Relaxed structures from a DFT study of the reaction Cl* + SiH3* → SiH3Cl (ligand's removal by a reducing agent's fragment; following SiH3Cl → SiH3* + Cl*; the grafted Si is bonded to three Ru of the surface) on bare Ru(0001)

They can include metastable forms and reference structures, such as a clean host or a free molecule. Learned potentials proposed many of the starting structures, and made any amorphous part.

A slab (ClH3Ru64Si), relaxed in r2SCAN+rVV10 with the first 32 atoms held:
69
Lattice="10.788 0 0 -5.394 9.3427 0 0 0 22.5" pbc="T T F"
Ru 0 1.557 6
Ru 2.697 1.557 6
Ru 5.394 1.557 6
Ru 8.091 1.557 6
Ru -1.348 3.893 6
Ru 1.349 3.893 6
Ru 4.046 3.893 6
Ru 6.743 3.893 6
Ru -2.697 6.229 6
Ru 0 6.229 6
Ru 2.697 6.229 6
Ru 5.394 6.229 6
Ru -4.045 8.564 6
Ru -1.348 8.564 6
Ru 1.349 8.564 6
Ru 4.046 8.564 6
Ru 1.349 0.779 8.126
Ru 4.045 0.779 8.126
Ru 6.743 0.779 8.126
Ru 9.44 0.779 8.126
Ru 0 3.114 8.126
Ru 2.697 3.114 8.126
Ru 5.394 3.114 8.126
Ru 8.091 3.114 8.126
Ru -1.348 5.45 8.126
Ru 1.349 5.45 8.126
Ru 4.046 5.45 8.126
Ru 6.743 5.45 8.126
Ru -2.697 7.786 8.126
Ru 0 7.786 8.126
Ru 2.697 7.786 8.126
Ru 5.394 7.786 8.126
Ru 2.693 1.551 10.249
Ru 5.383 1.558 10.234
Ru 8.09 1.562 10.249
Ru 1.354 3.893 10.248
Ru 4.057 3.887 10.228
Ru 6.741 3.904 10.236
Ru 0 1.556 10.255
Ru -1.351 3.89 10.255
Ru -2.703 6.238 10.26
Ru -0.007 6.237 10.253
Ru 2.696 6.231 10.259
Ru 5.398 6.23 10.256
Ru -4.05 8.57 10.27
Ru -1.352 8.559 10.259
Ru 1.35 8.561 10.26
Ru 4.038 8.565 10.255
Ru 1.338 0.759 12.301
Ru 4.048 0.752 12.298
Ru 6.729 0.788 12.297
Ru 9.426 0.772 12.298
Ru -0.022 3.124 12.314
Ru 5.47 3.075 12.345
Ru 8.049 3.102 12.293
Ru -1.358 5.447 12.308
Ru 1.304 5.476 12.307
Ru 6.748 5.462 12.3
Ru -2.718 7.803 12.301
Ru 0.004 7.831 12.296
Ru 2.683 7.819 12.303
Ru 5.404 7.805 12.301
Ru 2.653 3.067 12.373
Ru 4.043 5.532 12.384
H 2.502 3.018 14.043
H 3.908 5.729 14.039
Si 4.11 3.874 14.069
Cl -0.047 4.708 14.247
H 4.142 3.867 15.552

A slab (ClH3Ru64Si), relaxed in r2SCAN+rVV10 with the first 32 atoms held:
69
Lattice="10.788 0 0 -5.394 9.3427 0 0 0 22.5" pbc="T T F"
Ru 0 1.557 6
Ru 2.697 1.557 6
Ru 5.394 1.557 6
Ru 8.091 1.557 6
Ru -1.348 3.893 6
Ru 1.349 3.893 6
Ru 4.046 3.893 6
Ru 6.743 3.893 6
Ru -2.697 6.229 6
Ru 0 6.229 6
Ru 2.697 6.229 6
Ru 5.394 6.229 6
Ru -4.045 8.564 6
Ru -1.348 8.564 6
Ru 1.349 8.564 6
Ru 4.046 8.564 6
Ru 1.349 0.779 8.126
Ru 4.045 0.779 8.126
Ru 6.743 0.779 8.126
Ru 9.44 0.779 8.126
Ru 0 3.114 8.126
Ru 2.697 3.114 8.126
Ru 5.394 3.114 8.126
Ru 8.091 3.114 8.126
Ru -1.348 5.45 8.126
Ru 1.349 5.45 8.126
Ru 4.046 5.45 8.126
Ru 6.743 5.45 8.126
Ru -2.697 7.786 8.126
Ru 0 7.786 8.126
Ru 2.697 7.786 8.126
Ru 5.394 7.786 8.126
Ru 2.694 1.554 10.241
Ru 5.387 1.559 10.245
Ru 8.088 1.56 10.247
Ru 4.044 3.91 10.229
Ru 2.693 6.23 10.247
Ru 5.397 6.222 10.238
Ru 0.001 1.55 10.255
Ru -1.354 3.888 10.265
Ru 1.35 3.894 10.255
Ru 6.747 3.899 10.253
Ru -2.702 6.237 10.259
Ru -0.007 6.236 10.252
Ru -4.046 8.572 10.261
Ru -1.352 8.559 10.262
Ru 1.345 8.569 10.26
Ru 4.04 8.566 10.256
Ru 4.043 0.73 12.294
Ru 1.344 0.754 12.301
Ru 6.742 0.759 12.3
Ru 9.427 0.769 12.299
Ru -0.02 3.119 12.315
Ru 8.079 3.093 12.295
Ru -1.356 5.447 12.312
Ru 1.324 5.468 12.315
Ru 4.049 5.54 12.342
Ru 6.743 5.47 12.299
Ru -2.716 7.802 12.298
Ru 0.003 7.829 12.297
Ru 2.705 7.795 12.3
Ru 5.39 7.775 12.299
Ru 2.656 3.058 12.371
Ru 5.455 3.076 12.386
H 2.59 2.853 14.035
H 5.545 2.883 14.049
Si 4.049 3.966 14.071
Cl -0.041 4.69 14.247
H 4.046 3.995 15.554

A slab (ClH3Ru64Si), relaxed in r2SCAN+rVV10 with the first 32 atoms held:
69
Lattice="10.788 0 0 -5.394 9.3427 0 0 0 22.5" pbc="T T F"
Ru 0 1.557 6
Ru 2.697 1.557 6
Ru 5.394 1.557 6
Ru 8.091 1.557 6
Ru -1.348 3.893 6
Ru 1.349 3.893 6
Ru 4.046 3.893 6
Ru 6.743 3.893 6
Ru -2.697 6.229 6
Ru 0 6.229 6
Ru 2.697 6.229 6
Ru 5.394 6.229 6
Ru -4.045 8.564 6
Ru -1.348 8.564 6
Ru 1.349 8.564 6
Ru 4.046 8.564 6
Ru 1.349 0.779 8.126
Ru 4.045 0.779 8.126
Ru 6.743 0.779 8.126
Ru 9.44 0.779 8.126
Ru 0 3.114 8.126
Ru 2.697 3.114 8.126
Ru 5.394 3.114 8.126
Ru 8.091 3.114 8.126
Ru -1.348 5.45 8.126
Ru 1.349 5.45 8.126
Ru 4.046 5.45 8.126
Ru 6.743 5.45 8.126
Ru -2.697 7.786 8.126
Ru 0 7.786 8.126
Ru 2.697 7.786 8.126
Ru 5.394 7.786 8.126
Ru -0.005 1.556 10.231
Ru 5.389 1.564 10.247
Ru -1.336 3.886 10.228
Ru 1.34 3.893 10.236
Ru 6.736 3.899 10.246
Ru -2.704 6.225 10.25
Ru 2.691 1.55 10.255
Ru 8.09 1.553 10.252
Ru 4.049 3.889 10.259
Ru -0.005 6.235 10.264
Ru 2.701 6.239 10.252
Ru 5.395 6.235 10.261
Ru -4.048 8.565 10.263
Ru -1.348 8.564 10.254
Ru 1.341 8.566 10.269
Ru 4.042 8.556 10.258
Ru 1.33 0.785 12.296
Ru 4.046 0.769 12.298
Ru 6.728 0.764 12.3
Ru 9.438 0.755 12.299
Ru 0.031 3.065 12.332
Ru 2.685 3.119 12.315
Ru 5.396 3.103 12.295
Ru 4.044 5.447 12.313
Ru 1.371 5.463 12.307
Ru 6.712 5.479 12.296
Ru -2.72 7.803 12.301
Ru -0.002 7.819 12.304
Ru 2.688 7.832 12.301
Ru 5.406 7.802 12.299
Ru 8.016 3.086 12.386
Ru -1.366 5.526 12.386
H 7.8 3.09 14.05
H -1.449 5.719 14.046
Si -1.307 3.858 14.075
Cl 2.735 4.686 14.246
H -1.287 3.857 15.56

A slab (ClH3Ru64Si), relaxed in r2SCAN+rVV10 with the first 32 atoms held:
69
Lattice="10.788 0 0 -5.394 9.3427 0 0 0 22.5" pbc="T T F"
Ru 0 1.557 6
Ru 2.697 1.557 6
Ru 5.394 1.557 6
Ru 8.091 1.557 6
Ru -1.348 3.893 6
Ru 1.348 3.893 6
Ru 4.045 3.893 6
Ru 6.743 3.893 6
Ru -2.697 6.228 6
Ru 0 6.228 6
Ru 2.697 6.228 6
Ru 5.394 6.228 6
Ru -4.045 8.564 6
Ru -1.348 8.564 6
Ru 1.348 8.564 6
Ru 4.045 8.564 6
Ru 1.348 0.779 8.126
Ru 4.045 0.779 8.126
Ru 6.743 0.779 8.126
Ru 9.44 0.779 8.126
Ru 0 3.114 8.126
Ru 2.697 3.114 8.126
Ru 5.394 3.114 8.126
Ru 8.091 3.114 8.126
Ru -1.348 5.45 8.126
Ru 1.348 5.45 8.126
Ru 4.045 5.45 8.126
Ru 6.743 5.45 8.126
Ru -2.697 7.786 8.126
Ru 0 7.786 8.126
Ru 2.697 7.786 8.126
Ru 5.394 7.786 8.126
Ru 5.405 1.55 10.228
Ru 8.086 1.566 10.234
Ru 4.048 3.888 10.249
Ru 6.746 3.899 10.249
Ru 1.338 8.561 10.236
Ru 4.041 8.563 10.249
Ru 0.003 1.557 10.26
Ru 2.694 1.557 10.259
Ru -1.345 3.899 10.259
Ru 1.337 3.895 10.254
Ru -2.704 6.23 10.269
Ru -0.011 6.229 10.26
Ru 2.698 6.232 10.255
Ru 5.394 6.229 10.254
Ru -4.05 8.571 10.255
Ru -1.348 8.56 10.255
Ru 6.814 0.733 12.346
Ru 1.313 0.776 12.303
Ru 9.423 0.786 12.297
Ru -0.037 3.087 12.296
Ru 2.651 3.14 12.307
Ru 8.115 3.125 12.298
Ru -1.374 5.459 12.301
Ru 1.345 5.459 12.308
Ru 4.026 5.465 12.314
Ru 6.753 5.47 12.301
Ru -2.708 7.767 12.301
Ru -0.008 7.775 12.3
Ru 2.687 7.828 12.293
Ru 5.393 7.799 12.298
Ru 3.972 0.74 12.383
Ru 5.413 3.176 12.372
H 3.732 0.76 14.038
H 5.377 3.329 14.044
Si 5.441 1.51 14.069
Cl 2.642 4.695 14.246
H 5.465 1.483 15.552
